Relaxed structures from a DFT study of NH3 adsorbed on Si(110), with one H on each top Si atom

They can include metastable forms and reference structures, such as a clean host or a free molecule. Learned potentials proposed many of the starting structures, and made any amorphous part.

A slab (H27NSi60), relaxed in r2SCAN+rVV10 with the first 24 atoms held:
88
Lattice="11.531 0 0 0 10.8715 0 0 0 27" pbc="T T F"
H 0 0.874 5
H 3.844 0.874 5
H 7.687 0.874 5
H 1.922 3.203 5
H 5.766 3.203 5
H 9.609 3.203 5
H 0 6.309 5
H 3.844 6.309 5
H 7.687 6.309 5
H 1.922 8.639 5
H 5.766 8.639 5
H 9.609 8.639 5
Si 0 0 6.214
Si 3.844 0 6.214
Si 7.687 0 6.214
Si 1.922 4.077 6.214
Si 5.766 4.077 6.214
Si 9.609 4.077 6.214
Si 0 5.436 6.214
Si 3.844 5.436 6.214
Si 7.687 5.436 6.214
Si 1.922 9.513 6.214
Si 5.766 9.513 6.214
Si 9.609 9.513 6.214
Si 0.001 1.359 8.129
Si 3.843 1.359 8.129
Si 7.687 1.358 8.129
Si 1.922 2.718 8.129
Si 5.766 2.717 8.128
Si 9.609 2.717 8.128
Si 0 6.796 8.127
Si 3.844 6.796 8.127
Si 7.687 6.796 8.129
Si 1.922 8.154 8.129
Si 5.765 8.155 8.129
Si 9.61 8.155 8.129
Si 1.922 4.076 10.048
Si 5.765 4.076 10.047
Si 9.609 4.076 10.046
Si 0.001 5.434 10.042
Si 3.843 5.434 10.043
Si 7.687 5.435 10.047
Si 1.922 9.512 10.049
Si 5.763 9.514 10.049
Si 9.612 9.514 10.049
Si 7.687 10.869 10.047
Si 0.003 0.004 10.052
Si 3.841 0.004 10.052
Si 0.009 1.369 11.97
Si 3.834 1.369 11.97
Si 7.687 1.359 11.965
Si 1.922 2.748 11.987
Si 5.764 2.716 11.966
Si 9.61 2.716 11.966
Si -0.001 6.785 11.965
Si 3.844 6.785 11.966
Si 7.687 6.795 11.966
Si 1.922 8.146 11.965
Si 5.763 8.15 11.966
Si 9.612 8.15 11.966
Si 1.921 4.098 13.927
Si 5.766 4.084 13.874
Si 9.608 4.084 13.874
Si 3.849 5.431 13.887
Si 7.687 5.426 13.874
Si 11.524 5.431 13.886
Si 1.922 9.52 13.871
Si 5.764 9.521 13.874
Si 9.61 9.521 13.874
Si 0.001 10.865 13.875
Si 3.843 10.865 13.875
Si 7.687 10.862 13.874
H 0.003 0.857 15.096
H 3.84 0.857 15.096
H 7.687 0.861 15.089
H 1.921 3.163 15.087
H 5.771 3.211 15.089
H 9.603 3.211 15.089
H 3.911 6.342 15.069
H 7.687 6.298 15.089
H 11.461 6.343 15.067
H 1.921 8.648 15.09
H 5.764 8.653 15.092
H 9.611 8.653 15.092
H 1.911 6.558 16.717
N 1.908 5.576 16.967
H 1.082 5.423 17.534
H 2.71 5.426 17.569

A slab (H27NSi60), relaxed in r2SCAN+rVV10 with the first 24 atoms held:
88
Lattice="11.531 0 0 0 10.8715 0 0 0 27" pbc="T T F"
H 0 0.874 5
H 3.844 0.874 5
H 7.687 0.874 5
H 1.922 3.203 5
H 5.766 3.203 5
H 9.609 3.203 5
H 0 6.309 5
H 3.844 6.309 5
H 7.687 6.309 5
H 1.922 8.639 5
H 5.766 8.639 5
H 9.609 8.639 5
Si 0 0 6.214
Si 3.844 0 6.214
Si 7.687 0 6.214
Si 1.922 4.077 6.214
Si 5.766 4.077 6.214
Si 9.609 4.077 6.214
Si 0 5.436 6.214
Si 3.844 5.436 6.214
Si 7.687 5.436 6.214
Si 1.922 9.513 6.214
Si 5.766 9.513 6.214
Si 9.609 9.513 6.214
Si 0.001 1.359 8.129
Si 3.843 1.359 8.129
Si 7.687 1.358 8.129
Si 1.922 2.718 8.129
Si 5.765 2.717 8.128
Si 9.609 2.717 8.128
Si 0 6.796 8.127
Si 3.844 6.796 8.127
Si 7.687 6.796 8.129
Si 1.922 8.154 8.129
Si 5.765 8.155 8.129
Si 9.61 8.155 8.129
Si 1.922 4.076 10.048
Si 5.765 4.076 10.047
Si 9.609 4.076 10.046
Si 0.001 5.434 10.042
Si 3.843 5.434 10.043
Si 7.687 5.435 10.047
Si 1.922 9.512 10.049
Si 5.763 9.514 10.049
Si 9.612 9.514 10.049
Si 7.687 10.87 10.047
Si 0.003 0.004 10.052
Si 3.841 0.004 10.052
Si 0.009 1.369 11.97
Si 3.834 1.369 11.97
Si 7.687 1.359 11.965
Si 1.921 2.748 11.988
Si 5.764 2.716 11.966
Si 9.61 2.716 11.965
Si -0.001 6.786 11.964
Si 3.844 6.785 11.966
Si 7.687 6.795 11.965
Si 1.922 8.146 11.965
Si 5.762 8.15 11.966
Si 9.611 8.15 11.965
Si 1.921 4.099 13.927
Si 5.766 4.084 13.874
Si 9.607 4.084 13.873
Si 3.849 5.431 13.887
Si 7.687 5.426 13.874
Si 11.524 5.431 13.884
Si 1.921 9.52 13.871
Si 5.764 9.521 13.874
Si 9.61 9.521 13.873
Si 0 10.864 13.875
Si 3.842 10.864 13.875
Si 7.687 10.862 13.874
H 0.003 0.857 15.096
H 3.84 0.857 15.096
H 7.687 0.861 15.089
H 1.92 3.167 15.089
H 5.771 3.211 15.089
H 9.603 3.211 15.088
H 3.911 6.342 15.069
H 7.687 6.298 15.089
H 11.459 6.345 15.064
H 1.922 8.649 15.09
H 5.763 8.652 15.092
H 9.611 8.652 15.091
H 1.902 6.575 16.696
N 1.894 5.598 16.966
H 1.056 5.457 17.52
H 2.683 5.461 17.587

A slab (H27NSi60), relaxed in r2SCAN+rVV10 with the first 24 atoms held:
88
Lattice="11.531 0 0 0 10.8715 0 0 0 27" pbc="T T F"
H 0 0.874 5
H 3.844 0.874 5
H 7.687 0.874 5
H 1.922 3.203 5
H 5.766 3.203 5
H 9.609 3.203 5
H 0 6.309 5
H 3.844 6.309 5
H 7.687 6.309 5
H 1.922 8.639 5
H 5.766 8.639 5
H 9.609 8.639 5
Si 0 0 6.214
Si 3.844 0 6.214
Si 7.687 0 6.214
Si 1.922 4.077 6.214
Si 5.766 4.077 6.214
Si 9.609 4.077 6.214
Si 0 5.436 6.214
Si 3.844 5.436 6.214
Si 7.687 5.436 6.214
Si 1.922 9.513 6.214
Si 5.766 9.513 6.214
Si 9.609 9.513 6.214
Si 0 1.36 8.127
Si 3.844 1.36 8.129
Si 7.687 1.36 8.127
Si 1.921 2.719 8.129
Si 5.766 2.719 8.129
Si 9.609 2.718 8.129
Si -0.001 6.795 8.129
Si 3.844 6.794 8.129
Si 7.688 6.795 8.129
Si 1.922 8.152 8.128
Si 5.766 8.152 8.128
Si 9.609 8.154 8.129
Si 1.919 4.078 10.049
Si 5.768 4.078 10.049
Si 9.609 4.076 10.049
Si 3.844 5.434 10.047
Si 1.922 9.512 10.046
Si 5.766 9.512 10.046
Si 9.609 9.512 10.048
Si 0 10.87 10.043
Si 3.844 10.87 10.047
Si 7.688 10.87 10.043
Si 7.69 5.439 10.051
Si 11.528 5.439 10.051
Si 0.001 1.349 11.966
Si 7.687 1.349 11.965
Si 3.844 1.359 11.966
Si 1.919 2.714 11.966
Si 5.768 2.714 11.966
Si 9.61 2.709 11.965
Si 3.844 6.794 11.965
Si 7.697 6.803 11.97
Si 11.522 6.804 11.969
Si 1.921 8.152 11.966
Si 5.767 8.152 11.966
Si 9.609 8.182 11.986
Si 1.921 4.085 13.874
Si 5.767 4.085 13.874
Si 9.61 4.083 13.871
Si -0.001 5.428 13.875
Si 3.844 5.426 13.874
Si 7.689 5.428 13.876
Si 1.923 9.519 13.875
Si 5.765 9.519 13.874
Si 9.609 9.53 13.927
Si 0.006 10.865 13.886
Si 3.844 10.861 13.874
Si 7.682 10.866 13.886
H 0.064 0.904 15.068
H 3.845 0.862 15.089
H 7.619 0.908 15.065
H 1.921 3.216 15.092
H 5.766 3.217 15.092
H 9.612 3.212 15.09
H 3.844 6.297 15.09
H 7.691 6.292 15.096
H 11.528 6.292 15.096
H 1.928 8.645 15.089
H 5.76 8.645 15.088
H 9.608 8.594 15.086
H 9.611 1.109 16.686
N 9.594 0.132 16.955
H 8.764 0 17.522
H 10.392 10.854 17.561

A slab (H27NSi60), relaxed in r2SCAN+rVV10 with the first 24 atoms held:
88
Lattice="11.531 0 0 0 10.8715 0 0 0 27" pbc="T T F"
H 0 0.874 5
H 3.844 0.874 5
H 7.687 0.874 5
H 1.922 3.203 5
H 5.766 3.203 5
H 9.609 3.203 5
H 0 6.309 5
H 3.844 6.309 5
H 7.687 6.309 5
H 1.922 8.639 5
H 5.766 8.639 5
H 9.609 8.639 5
Si 0 0 6.214
Si 3.844 0 6.214
Si 7.687 0 6.214
Si 1.922 4.077 6.214
Si 5.766 4.077 6.214
Si 9.609 4.077 6.214
Si 0 5.436 6.214
Si 3.844 5.436 6.214
Si 7.687 5.436 6.214
Si 1.922 9.513 6.214
Si 5.766 9.513 6.214
Si 9.609 9.513 6.214
Si 0 1.36 8.127
Si 3.844 1.36 8.127
Si 7.687 1.36 8.129
Si 1.922 2.718 8.129
Si 5.765 2.719 8.129
Si 9.61 2.719 8.129
Si 0.001 6.795 8.129
Si 3.843 6.795 8.129
Si 7.687 6.794 8.129
Si 1.922 8.154 8.129
Si 5.766 8.153 8.128
Si 9.609 8.153 8.128
Si 7.687 -0.001 10.047
Si 1.922 4.076 10.049
Si 5.763 4.079 10.049
Si 9.612 4.079 10.049
Si 7.687 5.434 10.047
Si 1.922 9.512 10.048
Si 5.765 9.512 10.047
Si 9.61 9.512 10.047
Si 0.001 10.87 10.043
Si 3.843 10.87 10.043
Si 0.003 5.439 10.052
Si 3.841 5.439 10.052
Si 0 1.349 11.965
Si 3.844 1.35 11.965
Si 7.687 1.359 11.966
Si 1.922 2.71 11.965
Si 5.763 2.714 11.966
Si 9.612 2.714 11.966
Si 0.01 6.805 11.97
Si 3.834 6.805 11.97
Si 7.687 6.794 11.964
Si 1.922 8.183 11.987
Si 5.765 8.151 11.966
Si 9.61 8.151 11.966
Si 1.922 4.084 13.871
Si 5.764 4.085 13.874
Si 9.611 4.085 13.874
Si 0.001 5.429 13.875
Si 3.843 5.429 13.875
Si 7.687 5.426 13.874
Si 1.922 9.534 13.927
Si 5.767 9.519 13.874
Si 9.608 9.519 13.874
Si 3.85 10.866 13.886
Si 7.687 10.861 13.874
Si 11.525 10.867 13.886
H 3.912 0.906 15.068
H 7.687 0.862 15.089
H 11.462 0.907 15.067
H 1.922 3.213 15.09
H 5.764 3.217 15.091
H 9.611 3.217 15.091
H 0.003 6.293 15.096
H 3.841 6.293 15.096
H 7.687 6.297 15.089
H 1.922 8.599 15.087
H 5.772 8.646 15.089
H 9.603 8.646 15.089
H 1.935 1.121 16.715
N 1.917 0.139 16.965
H 1.095 0.001 17.542
H 2.723 10.846 17.556
